Relaxed structures: Fm-3m YSb(100) on Ia-3d Y3Al5O12(100)

8 cells of YSb(100) on 1 of Y3Al5O12(100), with [010] along [001]; the film is strained by −3.3% and −3.3% in the plane and +0.7% along its normal. The learned potential PET-MAD placed the film on the substrate, for up to three pairs of terminations. DFT then relaxed up to 6 Å on each side of the interface, with the rest of the substrate held and the rest of the film rigid, and the same atoms of each slab alone.

The interface (70 Al, 168 O, 32 Sb and 74 Y atoms), relaxed in r2SCAN+rVV10:
344
Lattice="11.9803 0 0 0 11.9803 0 0 0 46.08" pbc="T T F"
O 3.439 8.163 6.55
Y 3.051 6.218 6.831
O 6.467 0.231 7.09
O 0.71 5.678 7.137
O 5.258 6.114 7.197
Al 8.244 7.058 7.205
O 7.055 8.278 7.47
O 9.736 7.795 7.645
O 8.181 5.45 7.748
O 1.259 9.338 7.731
O 10.672 3.393 7.795
O 4.756 2.677 7.892
O 2.217 1.452 8.044
Al 3.095 9.035 8.029
O 3.797 10.694 8.143
Al 6.03 1.472 8.159
Y 6.052 10.542 8.227
Al 11.917 4.566 8.271
Al 5.759 7.373 8.306
Y 0.175 7.465 8.292
Y 5.931 4.468 8.41
Y 0.064 1.6 8.481
O 7.38 2.679 8.577
Al 9.175 2.773 8.552
Al 3.051 2.941 8.555
O 9.759 1.133 8.718
O 3.469 4.728 8.671
Al 9.351 9.175 8.721
O 2.385 7.197 8.768
O 8.444 10.629 8.755
O 1.111 3.478 9.039
O 4.723 8.543 9.043
Al 0.687 10.15 9.115
O 11.035 9.409 9.245
O 11.26 5.708 9.508
Y 3.119 0.079 9.618
O 5.476 0.472 9.572
O 6.52 6.376 9.613
O 0.582 11.776 9.588
Al 2.938 5.939 9.847
Al 9.02 11.941 9.768
Y 8.964 5.95 9.864
O 2.216 9.74 10.131
O 3.353 2.392 10.247
O 9.313 3.623 10.169
O 8.681 8.306 10.171
O 5.647 4.16 10.744
O 6.375 10.197 10.739
O 11.594 1.82 10.793
O 0.379 7.727 10.827
O 7.821 0.639 10.948
O 1.749 5.366 11.024
O 4.16 6.527 10.993
O 10.181 11.38 11.018
Al 5.993 0 11.303
Al 5.955 6.003 11.348
Y 4.468 9.026 11.255
Al 0 0.039 11.395
Y 1.491 2.988 11.398
Al 4.508 2.977 11.407
Y 7.472 2.958 11.417
Al 10.475 3.022 11.389
Al 11.968 5.985 11.355
Al 7.481 8.982 11.354
Y 10.499 8.947 11.496
Al 1.443 8.953 11.484
O 7.78 5.383 11.723
O 10.187 6.591 11.744
O 4.196 11.361 11.688
O 1.763 0.623 11.767
O 5.641 1.784 12.028
O 11.581 4.232 11.988
O 6.319 7.794 11.967
O 0.322 10.181 12.047
O 9.354 2.389 12.581
O 3.363 3.601 12.581
O 2.627 8.379 12.581
O 8.617 9.591 12.581
Al 2.995 0 12.866
Y 8.985 0 12.866
Y 2.995 5.99 12.866
Al 8.985 5.99 12.866
O 11.374 0.368 13.151
O 5.384 5.622 13.151
O 0.606 6.359 13.151
O 6.596 11.612 13.151
O 1.213 2.627 13.758
O 7.203 3.363 13.758
O 10.768 8.617 13.758
O 4.777 9.354 13.758
O 3.601 1.213 13.995
O 9.591 4.777 13.995
O 8.379 7.203 13.995
O 2.389 10.768 13.995
Al 0 1.498 14.363
Y 5.99 1.498 14.363
Al 2.995 2.995 14.363
Al 8.985 2.995 14.363
Y 0 4.493 14.363
Al 5.99 4.493 14.363
Al 0 7.488 14.363
Y 5.99 7.488 14.363
Al 2.995 8.985 14.363
Al 8.985 8.985 14.363
Y 0 10.483 14.363
Al 5.99 10.483 14.363
O 8.379 1.213 14.732
O 2.389 4.777 14.732
O 3.601 7.203 14.732
O 9.591 10.768 14.732
O 10.768 2.627 14.969
O 4.777 3.363 14.969
O 1.213 8.617 14.969
O 7.203 9.354 14.969
O 0.606 0.368 15.576
O 6.596 5.622 15.576
O 11.374 6.359 15.576
O 5.384 11.612 15.576
Y 2.995 0 15.861
Al 8.985 0 15.861
Al 2.995 5.99 15.861
Y 8.985 5.99 15.861
O 2.627 2.389 16.146
O 8.617 3.601 16.146
O 9.354 8.379 16.146
O 3.363 9.591 16.146
O 6.359 1.782 16.753
O 0.368 4.208 16.753
O 5.622 7.772 16.753
O 11.612 10.198 16.753
O 10.198 0.606 16.99
O 4.208 5.384 16.99
O 1.782 6.596 16.99
O 7.772 11.374 16.99
Al 0 0 17.358
Al 5.99 0 17.358
Al 1.498 2.995 17.358
Y 4.493 2.995 17.358
Al 7.488 2.995 17.358
Y 10.483 2.995 17.358
Al 0 5.99 17.358
Al 5.99 5.99 17.358
Y 1.498 8.985 17.358
Al 4.493 8.985 17.358
Y 7.488 8.985 17.358
Al 10.483 8.985 17.358
O 4.208 0.606 17.727
O 10.198 5.384 17.727
O 7.772 6.596 17.727
O 1.782 11.374 17.727
O 0.368 1.782 17.964
O 6.359 4.208 17.964
O 11.612 7.772 17.964
O 5.622 10.198 17.964
O 8.617 2.389 18.571
O 2.627 3.601 18.571
O 3.363 8.379 18.571
O 9.354 9.591 18.571
Al 2.995 0 18.856
Y 8.985 0 18.856
Y 2.995 5.99 18.856
Al 8.985 5.99 18.856
O 6.596 0.368 19.141
O 0.606 5.622 19.141
O 5.384 6.359 19.141
O 11.374 11.612 19.141
O 4.777 2.627 19.748
O 10.768 3.363 19.748
O 7.203 8.617 19.748
O 1.213 9.354 19.748
O 2.389 1.213 19.985
O 8.379 4.777 19.985
O 9.591 7.203 19.985
O 3.601 10.768 19.985
Y 0 1.498 20.354
Al 5.99 1.498 20.354
Al 2.995 2.995 20.354
Al 8.985 2.995 20.354
Al 0 4.493 20.354
Y 5.99 4.493 20.354
Y 0 7.488 20.354
Al 5.99 7.488 20.354
Al 2.995 8.985 20.354
Al 8.985 8.985 20.354
Al 0 10.483 20.354
Y 5.99 10.483 20.354
O 9.591 1.213 20.722
O 3.601 4.777 20.722
O 2.389 7.203 20.722
O 8.379 10.768 20.722
O 7.203 2.627 20.959
O 1.213 3.363 20.959
O 4.777 8.617 20.959
O 10.768 9.354 20.959
O 5.384 0.368 21.566
O 11.374 5.622 21.566
O 6.596 6.359 21.566
O 0.606 11.612 21.566
Y 2.995 0 21.851
Al 8.985 0 21.851
Al 2.995 5.99 21.851
Y 8.985 5.99 21.851
O 3.363 2.389 22.136
O 9.354 3.601 22.136
O 8.617 8.379 22.136
O 2.627 9.591 22.136
O 5.62 4.228 22.726
O 0.373 7.772 22.73
O 11.628 1.765 22.76
O 6.364 10.211 22.756
O 7.766 0.601 22.964
O 1.783 5.398 23.012
O 4.198 6.592 23
O 10.226 11.416 23.005
Y 1.509 2.989 23.324
Al 4.507 3.007 23.306
Y 7.458 2.986 23.289
Al 10.493 2.982 23.306
Al 0.01 5.997 23.349
Al 1.508 8.968 23.339
Y 4.517 9.006 23.331
Y 10.485 8.969 23.338
Al 5.968 0.024 23.361
Al 5.956 6.022 23.369
Al 7.497 8.993 23.366
Al 0.044 11.972 23.365
O 1.787 0.598 23.74
O 7.736 5.352 23.682
O 10.192 6.574 23.695
O 4.183 11.425 23.739
O 5.632 1.823 23.946
O 11.608 4.188 23.952
O 6.34 7.8 23.965
O 0.366 10.174 23.971
O 9.322 2.329 24.449
O 3.369 3.655 24.451
O 2.671 8.341 24.531
O 8.686 9.63 24.509
Al 8.947 5.962 24.78
Y 8.991 11.965 24.844
Al 2.992 0.045 24.97
Y 2.95 5.985 24.993
O 0.556 6.379 25.132
O 6.59 11.719 25.123
O 5.355 5.717 25.233
O 11.42 0.305 25.314
O 1.234 2.483 25.761
O 7.193 3.398 25.818
O 8.37 7.201 25.839
O 10.798 8.59 25.806
O 4.743 9.595 25.75
O 3.666 1.303 25.991
O 9.49 4.756 25.955
O 2.273 10.772 25.977
Al 8.995 2.947 26.106
Al 3.055 3.063 26.14
Al 2.961 9.099 26.164
Y 0.055 4.451 26.252
Al 8.965 8.968 26.347
Y 0.076 10.361 26.316
Al 6.117 10.531 26.318
Y 5.895 1.584 26.406
Al 11.903 1.565 26.446
Al 5.97 4.554 26.434
O 2.236 4.655 26.54
Al 0.035 7.432 26.454
Y 5.949 7.57 26.476
O 8.368 1.318 26.747
O 7.21 9.277 26.666
O 10.649 2.703 26.771
O 9.426 10.782 26.752
O 4.708 3.432 26.873
O 1.29 8.58 26.857
O 3.75 7.778 27.166
O 11.48 6.173 27.632
O 6.681 5.637 27.664
Y 9.063 6.16 27.659
O 6.525 11.616 27.734
Al 8.374 11.829 27.733
O 9.292 8.245 28.032
Y 3.24 8.259 29.24
Sb 0.361 2.473 29.386
Y 0.219 5.666 29.776
Sb 3.221 11.395 29.776
Sb 6.358 2.463 29.924
Y 6.216 5.465 29.903
Sb 3.211 5.378 29.995
Sb 6.188 8.444 29.983
Y 6.154 11.431 30.018
Sb 0.295 8.65 30.062
Y 9.244 8.57 30.098
Y 3.35 2.42 30.158
Sb 9.269 11.562 30.159
Y 9.339 2.545 30.266
Y 0.329 11.567 30.3
Sb 9.244 5.473 30.44
Y 6.261 2.482 33.148
Sb 0.256 5.483 33.116
Y 3.25 5.501 33.116
Y 6.204 8.451 33.124
Y 3.267 11.421 33.119
Y 0.291 2.52 33.248
Sb 3.264 2.465 33.201
Sb 6.24 5.465 33.213
Y 0.266 8.477 33.175
Sb 3.235 8.465 33.206
Sb 6.237 11.461 33.212
Sb 9.276 2.491 33.268
Sb 9.226 8.495 33.281
Sb 0.253 11.507 33.278
Y 9.212 11.473 33.255
Y 9.238 5.51 33.351
Sb 0.258 2.487 36.29
Sb 6.249 2.487 36.29
Sb 3.253 5.482 36.29
Sb 9.244 5.482 36.29
Sb 0.258 8.477 36.29
Sb 6.249 8.477 36.29
Sb 3.253 11.472 36.29
Sb 9.244 11.472 36.29
Y 3.254 2.484 36.385
Y 9.244 2.484 36.385
Y 0.259 5.479 36.385
Y 6.249 5.479 36.385
Y 3.254 8.475 36.385
Y 9.244 8.475 36.385
Y 0.259 11.47 36.385
Y 6.249 11.47 36.385
Y 0.257 2.485 39.293
Y 6.247 2.485 39.293
Y 3.252 5.48 39.293
Y 9.242 5.48 39.293
Y 0.257 8.475 39.293
Y 6.247 8.475 39.293
Y 3.252 11.47 39.293
Y 9.242 11.47 39.293
Sb 3.253 2.486 39.596
Sb 9.243 2.486 39.596
Sb 0.258 5.481 39.596
Sb 6.248 5.481 39.596
Sb 3.253 8.476 39.596
Sb 9.243 8.476 39.596
Sb 0.258 11.472 39.596
Sb 6.248 11.472 39.596

The strained slab of Fm-3m YSb(100) alone (32 Sb and 32 Y atoms), relaxed in r2SCAN+rVV10:
64
Lattice="11.9803 0 0 0 11.9803 0 0 0 23.04" pbc="T T F"
Sb 0.27 2.517 6.711
Sb 6.261 2.517 6.711
Sb 3.265 5.512 6.711
Sb 9.256 5.512 6.711
Sb 0.27 8.507 6.711
Sb 6.261 8.507 6.711
Sb 3.265 11.502 6.711
Sb 9.256 11.502 6.711
Y 3.266 2.517 6.979
Y 9.256 2.517 6.979
Y 0.271 5.512 6.979
Y 6.261 5.512 6.979
Y 3.266 8.507 6.979
Y 9.256 8.507 6.979
Y 0.271 11.502 6.979
Y 6.261 11.502 6.979
Y 0.271 2.517 9.906
Y 6.261 2.517 9.906
Y 3.266 5.512 9.906
Y 9.256 5.512 9.906
Y 0.271 8.507 9.906
Y 6.261 8.507 9.906
Y 3.266 11.502 9.906
Y 9.256 11.502 9.906
Sb 3.266 2.517 10.008
Sb 9.256 2.517 10.008
Sb 0.271 5.512 10.008
Sb 6.261 5.512 10.008
Sb 3.266 8.507 10.008
Sb 9.256 8.507 10.008
Sb 0.271 11.502 10.008
Sb 6.261 11.502 10.008
Sb 0.27 2.517 13.023
Sb 6.261 2.517 13.023
Sb 3.265 5.512 13.023
Sb 9.256 5.512 13.023
Sb 0.27 8.507 13.023
Sb 6.261 8.507 13.023
Sb 3.265 11.502 13.023
Sb 9.256 11.502 13.023
Y 3.266 2.515 13.118
Y 9.256 2.515 13.118
Y 0.271 5.51 13.118
Y 6.261 5.51 13.118
Y 3.266 8.505 13.118
Y 9.256 8.505 13.118
Y 0.271 11.5 13.118
Y 6.261 11.5 13.118
Y 0.269 2.516 16.026
Y 6.259 2.516 16.026
Y 3.264 5.511 16.026
Y 9.254 5.511 16.026
Y 0.269 8.506 16.026
Y 6.259 8.506 16.026
Y 3.264 11.501 16.026
Y 9.254 11.501 16.026
Sb 3.265 2.517 16.33
Sb 9.255 2.517 16.33
Sb 0.27 5.512 16.33
Sb 6.26 5.512 16.33
Sb 3.265 8.507 16.33
Sb 9.255 8.507 16.33
Sb 0.27 11.502 16.33
Sb 6.26 11.502 16.33
